Relaxed structures from a DFT study of the O vacancy at the inversion domain boundary of the type IDB* on (10-10) in ZnO (P63mc)

They can include metastable forms and reference structures, such as a clean host or a free molecule. Learned potentials proposed many of the starting structures, and made any amorphous part.

A guest at one site (O143Zn144), relaxed in r2SCAN:
287
Lattice="9.7068 0 0 0 10.4233 0 0 0 33.7427" pbc="T T T"
O 0.042 3.201 0.947
O 3.192 3.201 0.947
O 6.471 3.211 0.903
Zn 0.002 5.181 0.898
Zn 3.233 5.18 0.898
Zn 6.471 5.194 0.889
O 0.016 8.428 0.897
O 3.219 8.428 0.897
O 6.471 8.418 0.888
Zn 0.021 10.414 0.903
Zn 3.213 10.414 0.903
Zn 6.471 10.397 0.888
O 4.851 0.599 1.814
O 8.09 0.599 1.814
O 1.617 0.668 1.842
Zn 4.847 2.574 1.822
Zn 8.094 2.574 1.822
O 4.852 5.821 1.817
O 8.09 5.821 1.817
Zn 1.617 7.748 1.83
Zn 4.847 7.802 1.816
Zn 8.095 7.802 1.816
O 1.617 5.769 1.867
Zn 1.617 2.655 2.043
O 4.809 3.196 3.695
O 8.132 3.196 3.695
Zn 1.617 4.942 3.68
Zn 4.85 5.177 3.681
Zn 8.092 5.177 3.681
O 1.617 8.417 3.679
O 4.838 8.425 3.688
O 8.103 8.425 3.688
Zn 1.617 10.375 3.68
Zn 4.835 10.413 3.691
Zn 8.106 10.413 3.691
Zn 0.175 2.649 4.484
Zn 3.059 2.649 4.484
O 6.47 0.601 4.598
O 0.021 0.665 4.588
O 3.213 0.665 4.588
Zn 6.471 2.577 4.586
O 0.043 5.761 4.579
O 3.192 5.761 4.579
O 6.471 5.814 4.599
Zn 0.013 7.738 4.588
Zn 3.221 7.738 4.588
Zn 6.471 7.795 4.592
O 0.024 3.202 6.396
O 3.21 3.202 6.396
O 0.002 8.429 6.444
O 3.232 8.429 6.444
Zn 0.003 10.416 6.45
Zn 3.231 10.416 6.45
O 6.47 3.217 6.454
Zn 0.008 5.184 6.477
Zn 3.226 5.184 6.477
Zn 6.471 5.195 6.481
O 6.47 8.423 6.465
Zn 6.47 10.404 6.475
Zn 4.832 2.609 7.324
Zn 8.109 2.609 7.324
O 1.617 0.574 7.384
O 4.846 0.584 7.373
O 8.094 0.584 7.374
Zn 1.617 2.6 7.356
O 1.617 5.804 7.389
O 4.844 5.797 7.378
O 8.098 5.798 7.378
Zn 1.617 7.838 7.37
Zn 4.845 7.832 7.367
Zn 8.096 7.832 7.367
Zn 4.85 0.638 9.342
Zn 8.091 0.638 9.342
O 1.617 2.658 9.323
O 4.846 2.667 9.304
O 8.095 2.667 9.304
Zn 4.851 5.841 9.35
Zn 8.09 5.84 9.349
O 1.617 7.876 9.338
O 4.852 7.869 9.336
O 8.09 7.869 9.336
Zn 1.617 0.625 9.351
Zn 1.617 5.847 9.357
Zn 3.236 3.26 10.239
Zn 6.47 3.257 10.22
Zn 9.705 3.26 10.239
Zn 6.471 8.477 10.244
O 3.238 0.034 10.265
O 6.471 0.037 10.255
O 9.703 0.034 10.265
O 0 5.242 10.267
O 3.235 5.242 10.267
O 6.471 5.24 10.259
Zn 3.237 8.476 10.252
Zn 9.704 8.476 10.252
Zn 3.236 0.668 12.137
Zn 6.471 0.668 12.129
Zn 9.705 0.668 12.137
O 3.236 2.644 12.12
O 6.471 2.645 12.107
O 9.706 2.644 12.12
Zn -0.001 5.878 12.138
Zn 3.236 5.878 12.138
Zn 6.471 5.878 12.13
O -0.001 7.855 12.13
O 3.235 7.855 12.13
O 6.471 7.855 12.124
O 1.617 0.037 13.065
O 4.855 0.037 13.063
O 8.086 0.037 13.063
Zn 1.617 3.268 13.057
Zn 4.856 3.267 13.052
Zn 8.085 3.267 13.052
O 1.617 5.248 13.067
O 4.855 5.248 13.064
O 8.086 5.248 13.064
Zn 1.617 8.48 13.063
Zn 4.855 8.48 13.061
Zn 8.087 8.48 13.061
Zn 1.618 0.663 14.936
Zn 4.854 0.663 14.934
Zn 8.088 0.663 14.934
O 1.618 2.643 14.929
O 4.854 2.643 14.926
O 8.088 2.643 14.926
Zn 1.618 5.874 14.937
Zn 4.854 5.874 14.935
Zn 8.088 5.874 14.935
O 1.618 7.854 14.934
O 4.854 7.854 14.933
O 8.088 7.854 14.933
O 3.236 0.037 15.871
O 6.471 0.037 15.871
O 9.706 0.037 15.871
Zn 3.236 3.268 15.866
Zn 6.471 3.268 15.866
Zn 9.705 3.268 15.866
O 3.236 5.247 15.871
O 6.471 5.248 15.872
O 9.706 5.248 15.872
Zn -0.001 8.48 15.87
Zn 3.236 8.48 15.87
Zn 6.471 8.48 15.87
Zn 0 0.663 17.741
Zn 3.236 0.663 17.741
Zn 6.471 0.663 17.742
O 0 2.643 17.737
O 3.236 2.643 17.737
O 6.471 2.643 17.737
Zn 0 5.874 17.742
Zn 3.236 5.874 17.742
Zn 6.471 5.874 17.742
O 0 7.854 17.74
O 3.236 7.854 17.74
O 6.471 7.854 17.74
O 1.618 0.037 18.678
O 4.853 0.037 18.678
O 8.089 0.037 18.678
Zn 1.618 3.269 18.674
Zn 4.853 3.269 18.675
Zn 8.089 3.269 18.675
O 1.618 5.248 18.679
O 4.853 5.248 18.679
O 8.089 5.248 18.679
Zn 1.618 8.481 18.675
Zn 4.853 8.481 18.676
Zn 8.089 8.481 18.676
Zn 1.618 0.663 20.55
Zn 4.853 0.663 20.55
Zn 8.089 0.663 20.55
O 1.618 2.643 20.546
O 4.853 2.643 20.546
O 8.089 2.643 20.546
O 1.618 7.854 20.546
O 4.853 7.854 20.546
O 8.089 7.854 20.546
Zn 1.618 5.874 20.55
Zn 4.853 5.874 20.551
Zn 8.089 5.874 20.551
O 0 0.038 21.485
O 3.236 0.038 21.485
O 6.471 0.038 21.485
Zn 0 3.273 21.477
Zn 3.236 3.273 21.477
Zn 6.471 3.273 21.477
O 0 5.25 21.486
O 3.236 5.25 21.486
O 6.471 5.25 21.486
Zn 0 8.485 21.476
Zn 3.236 8.485 21.476
Zn 6.471 8.485 21.476
O 6.471 7.85 23.349
O 0 7.85 23.349
O 3.236 7.85 23.349
Zn 0 0.657 23.365
Zn 3.236 0.657 23.365
Zn 6.471 0.657 23.364
O -0.001 2.639 23.351
O 3.236 2.639 23.351
O 6.471 2.639 23.35
Zn -0.001 5.868 23.366
Zn 3.236 5.868 23.366
Zn 6.471 5.867 23.366
O 1.618 0.056 24.279
O 4.854 0.056 24.28
O 8.089 0.056 24.28
Zn 1.618 3.236 24.267
Zn 4.854 3.236 24.27
Zn 8.088 3.236 24.27
O 1.618 5.267 24.28
O 4.854 5.266 24.282
O 8.089 5.266 24.282
Zn 1.618 8.449 24.263
Zn 4.854 8.449 24.264
Zn 8.089 8.449 24.264
Zn 1.618 0.017 26.249
O 1.618 3.197 26.238
O 4.855 3.197 26.24
O 8.087 3.197 26.24
Zn 1.618 5.227 26.25
O 1.618 8.409 26.233
O 4.854 8.409 26.234
O 8.088 8.41 26.234
Zn 4.855 0.017 26.25
Zn 8.087 0.017 26.25
Zn 4.854 5.227 26.252
Zn 8.088 5.227 26.252
Zn 0 7.808 27.147
Zn 3.236 7.808 27.147
O 0 0.615 27.164
O 3.236 0.615 27.164
O 6.471 0.615 27.169
Zn 0 2.597 27.154
Zn 3.236 2.597 27.154
Zn 6.471 2.597 27.163
O 0 5.826 27.166
O 3.235 5.826 27.166
O 6.471 5.825 27.17
Zn 6.471 7.808 27.151
O 0 3.213 29.035
O 3.235 3.213 29.035
O 6.471 3.211 29.047
Zn 0 5.189 29.037
Zn 3.235 5.189 29.037
Zn 6.471 5.188 29.043
O -0.001 8.426 29.027
O 3.236 8.426 29.027
O 6.471 8.426 29.031
Zn -0.001 10.403 29.036
Zn 3.236 10.403 29.036
Zn 6.471 10.403 29.042
O 1.618 0.61 29.964
O 4.852 0.61 29.969
O 8.09 0.61 29.969
Zn 1.618 2.589 29.973
Zn 4.848 2.589 29.981
Zn 8.094 2.589 29.981
O 1.618 5.82 29.967
O 4.851 5.819 29.97
O 8.091 5.819 29.97
Zn 1.618 7.8 29.958
Zn 4.852 7.8 29.962
Zn 8.09 7.8 29.962
O 1.617 3.215 31.844
Zn 1.617 5.193 31.836
Zn 4.847 5.189 31.839
Zn 8.095 5.189 31.839
O 1.617 8.424 31.829
O 4.85 8.425 31.834
O 8.092 8.425 31.834
Zn 1.617 10.403 31.832
Zn 4.848 10.405 31.839
Zn 8.093 10.405 31.839
O 4.837 3.209 31.859
O 8.104 3.209 31.859
O 0.004 0.607 32.773
O 3.231 0.607 32.773
O 6.471 0.608 32.764
Zn 0.019 2.585 32.809
Zn 3.216 2.585 32.809
Zn 6.471 2.585 32.771
O 0.003 5.819 32.778
O 3.232 5.819 32.779
O 6.471 5.816 32.762
Zn 0.002 7.801 32.77
Zn 3.233 7.801 32.77
Zn 6.471 7.795 32.76

A guest at one site (O143Zn144), relaxed in r2SCAN:
287
Lattice="9.7068 0 0 0 10.4233 0 0 0 33.7427" pbc="T T T"
O 0.044 3.167 0.907
O 3.192 3.166 0.907
O 6.472 3.218 0.888
Zn 0.014 5.147 0.89
Zn 3.222 5.147 0.89
Zn 6.472 5.203 0.887
O 6.472 8.427 0.885
O 0.021 8.489 0.895
O 3.215 8.489 0.895
Zn 6.472 10.406 0.892
Zn 0.172 0.053 0.991
Zn 3.064 0.053 0.991
O 4.811 0.598 1.79
O 8.132 0.598 1.79
Zn 1.618 2.34 1.806
Zn 4.85 2.578 1.806
Zn 8.093 2.578 1.806
O 1.618 5.82 1.806
O 4.839 5.827 1.798
O 8.104 5.827 1.798
Zn 1.618 7.777 1.805
Zn 4.836 7.813 1.796
Zn 8.107 7.813 1.796
Zn 1.618 0.056 3.441
O 1.618 3.171 3.617
O 1.618 8.491 3.643
O 4.852 3.221 3.669
O 8.091 3.221 3.669
Zn 1.618 5.15 3.655
Zn 4.847 5.203 3.67
Zn 8.096 5.203 3.67
O 4.852 8.423 3.672
O 8.091 8.423 3.672
Zn 4.848 10.399 3.665
Zn 8.095 10.399 3.664
O 0.044 0.599 4.538
O 3.193 0.599 4.538
O 6.472 0.61 4.583
Zn 0.003 2.575 4.579
Zn 3.233 2.575 4.579
Zn 6.471 2.589 4.589
O 0.017 5.827 4.588
O 3.219 5.827 4.588
O 6.471 5.818 4.597
Zn 0.022 7.81 4.577
Zn 3.214 7.81 4.577
Zn 6.471 7.793 4.592
O 0.004 3.222 6.444
O 3.232 3.222 6.444
Zn 0.019 10.413 6.427
Zn 3.217 10.413 6.427
O 6.471 3.219 6.461
Zn 0.003 5.206 6.466
Zn 3.233 5.206 6.466
Zn 6.471 5.201 6.477
O 0.005 8.432 6.453
O 3.231 8.432 6.453
O 6.471 8.433 6.462
Zn 6.471 10.414 6.467
O 1.618 0.596 7.37
O 4.838 0.59 7.356
O 8.105 0.59 7.356
Zn 1.618 2.623 7.367
Zn 4.847 2.62 7.362
Zn 8.095 2.62 7.362
O 1.618 5.801 7.388
O 4.85 5.804 7.382
O 8.092 5.804 7.382
Zn 1.618 7.832 7.374
Zn 4.849 7.836 7.367
Zn 8.094 7.836 7.367
Zn 1.618 0.625 9.34
Zn 4.848 0.622 9.331
Zn 8.094 0.622 9.331
O 1.618 2.656 9.335
O 4.852 2.652 9.33
O 8.091 2.652 9.33
O 1.618 7.867 9.342
O 4.852 7.87 9.338
O 8.09 7.87 9.338
Zn 1.618 5.838 9.356
Zn 4.853 5.841 9.352
Zn 8.09 5.841 9.352
O 6.471 0.031 10.249
Zn 3.237 3.256 10.249
Zn 6.471 3.255 10.243
Zn 9.706 3.256 10.249
Zn 6.471 8.472 10.249
O 0 0.029 10.26
O 3.235 0.029 10.26
O 3.237 5.238 10.268
O 6.471 5.238 10.263
O 9.706 5.238 10.268
Zn 0 8.471 10.254
Zn 3.236 8.471 10.254
Zn 0 0.663 12.133
Zn 3.236 0.663 12.133
Zn 6.471 0.663 12.125
O 0 2.639 12.129
O 3.236 2.639 12.129
O 6.471 2.639 12.124
Zn 0 5.875 12.14
Zn 3.236 5.875 12.14
Zn 6.471 5.875 12.136
O 0 7.851 12.132
O 3.236 7.851 12.132
O 6.471 7.852 12.128
O 1.618 0.033 13.065
O 4.855 0.033 13.062
O 8.087 0.033 13.062
Zn 1.618 3.264 13.063
Zn 4.855 3.263 13.062
Zn 8.088 3.263 13.062
O 1.618 5.244 13.069
O 4.855 5.244 13.068
O 8.088 5.244 13.068
Zn 1.618 8.476 13.066
Zn 4.855 8.476 13.064
Zn 8.088 8.476 13.064
Zn 1.618 0.659 14.936
Zn 4.854 0.659 14.934
Zn 8.088 0.659 14.934
O 1.618 2.639 14.935
O 4.854 2.639 14.934
O 8.089 2.639 14.934
Zn 1.618 5.871 14.939
Zn 4.854 5.871 14.938
Zn 8.089 5.871 14.938
O 1.618 7.851 14.937
O 4.854 7.851 14.935
O 8.089 7.851 14.935
O -0.001 0.033 15.872
O 3.236 0.033 15.872
O 6.471 0.033 15.873
Zn 0 3.264 15.871
Zn 3.236 3.264 15.871
Zn 6.471 3.264 15.871
O 0 5.244 15.875
O 3.236 5.244 15.875
O 6.471 5.244 15.875
Zn 0 8.477 15.872
Zn 3.236 8.477 15.872
Zn 6.471 8.477 15.873
Zn 0 0.659 17.743
Zn 3.236 0.659 17.743
Zn 6.471 0.659 17.743
O 0 2.639 17.742
O 3.236 2.639 17.742
O 6.471 2.639 17.742
Zn 0 5.871 17.744
Zn 3.236 5.871 17.744
Zn 6.471 5.871 17.745
O 0 7.851 17.743
O 3.236 7.851 17.743
O 6.471 7.851 17.743
O 1.618 0.034 18.682
O 4.854 0.034 18.682
O 8.089 0.034 18.682
Zn 1.618 3.266 18.678
Zn 4.853 3.266 18.678
Zn 8.089 3.266 18.678
O 1.618 5.245 18.681
O 4.853 5.245 18.681
O 8.089 5.245 18.681
Zn 1.618 8.478 18.679
Zn 4.853 8.478 18.679
Zn 8.089 8.478 18.679
O 1.618 2.64 20.549
O 4.854 2.64 20.548
O 8.089 2.64 20.548
O 1.618 7.852 20.55
O 4.854 7.852 20.549
O 8.089 7.852 20.549
Zn 1.618 0.66 20.554
Zn 4.854 0.66 20.553
Zn 8.089 0.66 20.553
Zn 1.618 5.872 20.553
Zn 4.854 5.872 20.553
Zn 8.089 5.872 20.553
O 0 0.036 21.49
O 3.236 0.036 21.49
O 6.471 0.036 21.49
Zn 0 3.271 21.479
Zn 3.236 3.271 21.479
Zn 6.471 3.271 21.478
O 0 5.248 21.488
O 3.236 5.248 21.488
O 6.471 5.248 21.488
Zn 0 8.483 21.48
Zn 3.236 8.483 21.48
Zn 6.471 8.483 21.48
Zn 3.237 0.654 23.371
Zn 6.471 0.654 23.37
Zn 9.706 0.654 23.371
O -0.001 2.636 23.351
O 3.237 2.636 23.351
O 6.471 2.636 23.351
Zn -0.001 5.867 23.367
Zn 3.236 5.867 23.367
Zn 6.471 5.867 23.367
O -0.001 7.849 23.353
O 3.237 7.849 23.353
O 6.471 7.849 23.353
O 1.618 0.055 24.286
O 4.855 0.055 24.289
O 8.088 0.055 24.289
Zn 1.618 3.235 24.265
Zn 4.854 3.235 24.267
Zn 8.088 3.235 24.267
O 1.618 5.264 24.28
O 4.854 5.264 24.282
O 8.089 5.264 24.282
Zn 1.618 8.448 24.267
Zn 4.854 8.449 24.27
Zn 8.089 8.449 24.27
O 1.618 3.194 26.235
O 4.856 3.195 26.238
O 8.087 3.195 26.238
Zn 1.618 5.225 26.249
O 1.618 8.407 26.237
O 4.856 8.407 26.239
O 8.088 8.407 26.239
Zn 1.618 0.013 26.256
Zn 4.857 0.013 26.261
Zn 8.086 0.013 26.261
Zn 4.856 5.225 26.252
Zn 8.088 5.225 26.252
Zn 0 2.593 27.149
Zn 3.237 2.593 27.149
O 0 0.611 27.174
O 3.236 0.611 27.174
O 6.472 0.61 27.188
Zn 6.472 2.592 27.157
O 0 5.824 27.164
O 3.236 5.824 27.164
O 6.472 5.824 27.17
Zn 0 7.806 27.151
Zn 3.236 7.806 27.151
Zn 6.472 7.807 27.159
O 3.238 3.212 29.028
O 6.472 3.211 29.038
O 9.705 3.212 29.028
Zn 0 5.188 29.036
Zn 3.237 5.188 29.036
Zn 6.472 5.188 29.042
O 0.001 8.425 29.029
O 3.236 8.425 29.029
O 6.472 8.428 29.038
Zn -0.001 10.401 29.047
Zn 3.237 10.401 29.048
Zn 6.472 10.404 29.068
O 1.618 0.609 29.98
O 4.846 0.606 29.996
O 8.097 0.606 29.996
Zn 1.618 2.589 29.959
Zn 4.851 2.585 29.968
Zn 8.092 2.585 29.968
O 1.618 5.819 29.963
O 4.852 5.822 29.966
O 8.091 5.822 29.966
Zn 1.618 7.798 29.962
Zn 4.851 7.803 29.968
Zn 8.092 7.803 29.968
O 1.618 3.221 31.827
O 4.845 3.216 31.84
O 8.098 3.216 31.84
Zn 1.618 5.202 31.835
Zn 4.847 5.198 31.836
Zn 8.097 5.198 31.836
O 1.618 8.421 31.831
O 4.848 8.428 31.839
O 8.096 8.428 31.838
Zn 1.618 10.397 31.846
Zn 4.834 10.406 31.877
Zn 8.11 10.406 31.877
O 0.024 0.601 32.826
O 3.212 0.601 32.826
O 6.472 0.615 32.77
Zn 0.009 2.58 32.764
Zn 3.227 2.58 32.764
Zn 6.472 2.591 32.76
O 0.003 5.826 32.778
O 3.234 5.826 32.778
O 6.472 5.821 32.758
Zn 0.004 7.812 32.784
Zn 3.233 7.812 32.784
Zn 6.472 7.8 32.759

A guest at one site (O143Zn144), relaxed in r2SCAN:
287
Lattice="9.7068 0 0 0 10.4233 0 0 0 33.7427" pbc="T T T"
O 3.193 3.2 0.893
O 6.513 3.2 0.893
Zn 0 4.942 0.876
Zn 3.232 5.18 0.876
Zn 6.475 5.18 0.876
O 0 8.421 0.877
O 3.221 8.428 0.885
O 6.486 8.428 0.885
Zn 0 10.378 0.877
Zn 3.218 10.415 0.887
Zn 6.489 10.415 0.887
Zn 1.445 2.654 1.69
Zn 8.261 2.654 1.69
O 4.853 0.605 1.798
O 1.596 0.667 1.788
O 8.11 0.667 1.788
Zn 4.853 2.583 1.79
O 1.574 5.767 1.776
O 4.853 5.819 1.795
O 8.132 5.767 1.776
Zn 1.604 7.747 1.792
Zn 8.103 7.747 1.792
Zn 4.853 7.803 1.796
O 1.593 3.202 3.598
O 8.113 3.202 3.598
O 1.615 8.427 3.647
O 8.091 8.427 3.647
Zn 1.614 10.413 3.643
Zn 8.092 10.413 3.643
O 4.853 3.217 3.655
Zn 1.609 5.182 3.664
Zn 4.853 5.193 3.667
Zn 8.098 5.182 3.664
O 4.853 8.422 3.667
Zn 4.853 10.402 3.668
Zn 3.215 2.581 4.542
Zn 6.491 2.581 4.542
O 0 0.599 4.594
O 3.229 0.606 4.586
O 6.477 0.606 4.586
Zn 0 2.572 4.574
O 0 5.822 4.598
O 3.226 5.817 4.586
O 6.48 5.817 4.586
Zn 0 7.8 4.584
Zn 3.228 7.796 4.583
Zn 6.478 7.796 4.583
O 0 3.216 6.441
O 3.228 3.213 6.425
O 6.478 3.213 6.425
Zn 0 5.198 6.476
Zn 3.233 5.194 6.467
Zn 6.473 5.194 6.467
O 0 8.426 6.458
O 3.233 8.429 6.455
O 6.473 8.429 6.455
Zn 0 10.407 6.471
Zn 3.232 10.412 6.464
Zn 6.474 10.412 6.464
Zn 4.853 2.618 7.338
O 1.617 0.588 7.383
O 4.853 0.59 7.374
O 8.089 0.588 7.383
Zn 1.619 2.617 7.359
Zn 8.087 2.617 7.359
O 1.619 5.798 7.387
O 4.853 5.797 7.377
O 8.087 5.798 7.387
Zn 1.618 7.829 7.372
Zn 4.853 7.83 7.365
Zn 8.088 7.829 7.372
Zn 4.853 0.637 9.343
O 1.618 2.663 9.33
O 4.853 2.667 9.315
O 8.089 2.663 9.33
Zn 4.853 5.841 9.348
O 1.618 7.871 9.341
O 4.853 7.87 9.334
O 8.089 7.871 9.341
Zn 1.618 0.632 9.352
Zn 8.089 0.632 9.352
Zn 1.618 5.841 9.357
Zn 8.088 5.841 9.357
Zn 0 3.261 10.248
Zn 3.239 3.261 10.243
Zn 6.468 3.261 10.243
O 0 0.034 10.268
O 3.238 0.035 10.264
O 6.468 0.035 10.264
O 0 5.243 10.27
O 3.237 5.243 10.268
O 6.469 5.243 10.268
Zn 0 8.475 10.253
Zn 3.238 8.476 10.251
Zn 6.469 8.476 10.251
Zn 0 0.668 12.14
Zn 3.236 0.668 12.138
Zn 6.47 0.668 12.138
O 0 2.645 12.128
O 3.237 2.645 12.125
O 6.47 2.645 12.125
Zn 0 5.88 12.142
Zn 3.236 5.88 12.14
Zn 6.47 5.88 12.14
O 0 7.856 12.133
O 3.236 7.857 12.131
O 6.47 7.857 12.131
O 1.619 0.038 13.069
O 4.853 0.038 13.069
O 8.088 0.038 13.069
Zn 1.619 3.269 13.062
Zn 4.853 3.269 13.063
Zn 8.088 3.269 13.062
O 1.619 5.249 13.07
O 4.853 5.249 13.071
O 8.088 5.249 13.07
Zn 1.618 8.481 13.066
Zn 4.853 8.481 13.066
Zn 8.088 8.481 13.066
Zn 1.618 0.664 14.94
Zn 4.853 0.664 14.94
Zn 8.089 0.664 14.94
O 1.618 2.644 14.935
O 4.853 2.644 14.935
O 8.089 2.644 14.935
Zn 1.618 5.875 14.941
Zn 4.853 5.875 14.941
Zn 8.089 5.875 14.941
O 1.618 7.855 14.937
O 4.853 7.855 14.938
O 8.089 7.855 14.937
O 0 0.037 15.876
O 3.235 0.037 15.876
O 6.471 0.037 15.876
Zn 0 3.269 15.873
Zn 3.235 3.269 15.874
Zn 6.471 3.269 15.874
O 0 5.249 15.877
O 3.235 5.249 15.877
O 6.471 5.249 15.877
Zn 0 8.481 15.874
Zn 3.235 8.481 15.874
Zn 6.471 8.481 15.874
Zn 0 0.663 17.746
Zn 3.235 0.663 17.746
Zn 6.471 0.663 17.746
O 0 2.643 17.744
O 3.236 2.643 17.744
O 6.471 2.643 17.744
Zn 0 5.874 17.747
Zn 3.235 5.874 17.747
Zn 6.471 5.874 17.747
O 0 7.854 17.744
O 3.235 7.854 17.744
O 6.471 7.854 17.744
O 1.618 0.037 18.683
O 4.853 0.037 18.683
O 8.089 0.037 18.683
Zn 1.618 3.269 18.682
Zn 4.853 3.269 18.682
Zn 8.089 3.269 18.682
O 1.618 5.248 18.684
O 4.853 5.248 18.684
O 8.089 5.248 18.684
Zn 1.618 8.481 18.68
Zn 4.853 8.481 18.681
Zn 8.089 8.481 18.68
Zn 1.618 0.662 20.555
Zn 4.853 0.662 20.555
Zn 8.088 0.662 20.555
O 1.618 2.643 20.553
O 4.853 2.642 20.553
O 8.088 2.643 20.553
Zn 1.618 5.873 20.556
Zn 4.853 5.873 20.556
Zn 8.088 5.873 20.556
O 1.618 7.854 20.551
O 4.853 7.854 20.551
O 8.088 7.854 20.551
O 0 0.037 21.488
O 3.236 0.037 21.49
O 6.471 0.037 21.49
Zn 0 3.272 21.483
Zn 3.236 3.272 21.486
Zn 6.47 3.272 21.485
O 0 5.248 21.49
O 3.236 5.248 21.492
O 6.471 5.248 21.492
Zn 0 8.484 21.48
Zn 3.236 8.484 21.482
Zn 6.471 8.484 21.482
Zn 0 0.655 23.368
Zn 3.236 0.655 23.37
Zn 6.47 0.655 23.369
O 0 2.637 23.356
O 3.238 2.638 23.359
O 6.469 2.638 23.359
Zn 0 5.865 23.37
Zn 3.237 5.865 23.372
Zn 6.469 5.865 23.372
O 0 7.848 23.352
O 3.237 7.847 23.354
O 6.47 7.847 23.354
O 1.618 0.053 24.282
O 4.853 0.054 24.286
O 8.089 0.053 24.282
Zn 1.618 3.233 24.274
Zn 4.853 3.232 24.284
Zn 8.089 3.233 24.274
O 1.618 5.263 24.285
O 4.853 5.262 24.291
O 8.089 5.263 24.285
Zn 1.618 8.447 24.267
Zn 4.853 8.448 24.271
Zn 8.089 8.447 24.267
O 1.618 3.195 26.245
O 8.089 3.195 26.245
O 1.618 8.407 26.236
O 4.853 8.408 26.241
O 8.088 8.407 26.236
Zn 1.618 0.015 26.251
Zn 4.853 0.016 26.257
Zn 8.088 0.015 26.251
O 4.853 3.195 26.257
Zn 1.617 5.225 26.254
Zn 4.853 5.225 26.261
Zn 8.089 5.225 26.254
Zn 0 7.806 27.148
O 0 0.613 27.166
O 3.234 0.613 27.17
O 6.472 0.613 27.17
Zn 0 2.595 27.163
Zn 3.231 2.595 27.171
Zn 6.476 2.595 27.171
O 0 5.824 27.169
O 3.233 5.823 27.173
O 6.473 5.823 27.173
Zn 3.234 7.805 27.153
Zn 6.472 7.805 27.153
O 0 3.214 29.042
Zn 0 5.188 29.04
Zn 3.229 5.184 29.044
Zn 6.477 5.184 29.044
O 0 8.423 29.027
O 3.232 8.424 29.032
O 6.474 8.424 29.032
Zn 0 10.399 29.036
Zn 3.231 10.401 29.042
Zn 6.476 10.401 29.042
O 3.22 3.207 29.057
O 6.487 3.207 29.057
O 1.613 0.607 29.971
O 4.853 0.607 29.962
O 8.093 0.607 29.971
Zn 1.598 2.585 30.006
Zn 4.853 2.586 29.968
Zn 8.109 2.585 30.006
O 1.614 5.819 29.977
O 4.853 5.816 29.96
O 8.093 5.819 29.977
Zn 1.615 7.802 29.967
Zn 4.853 7.796 29.956
Zn 8.092 7.802 29.967
O 4.853 3.213 31.843
Zn 1.615 5.181 31.84
Zn 4.853 5.194 31.83
Zn 8.092 5.181 31.84
O 1.601 8.429 31.837
O 4.853 8.42 31.828
O 8.106 8.429 31.837
Zn 1.596 10.415 31.844
Zn 4.853 10.398 31.83
Zn 8.111 10.415 31.844
O 1.574 3.201 31.887
O 8.132 3.201 31.887
O 3.233 0.601 32.755
O 6.473 0.601 32.755
O 0 0.67 32.783
Zn 3.229 2.577 32.763
Zn 6.477 2.577 32.763
O 0 5.772 32.808
O 3.234 5.823 32.757
O 6.472 5.823 32.757
Zn 0 7.75 32.771
Zn 3.229 7.804 32.757
Zn 6.477 7.804 32.757
Zn 0 2.658 32.986
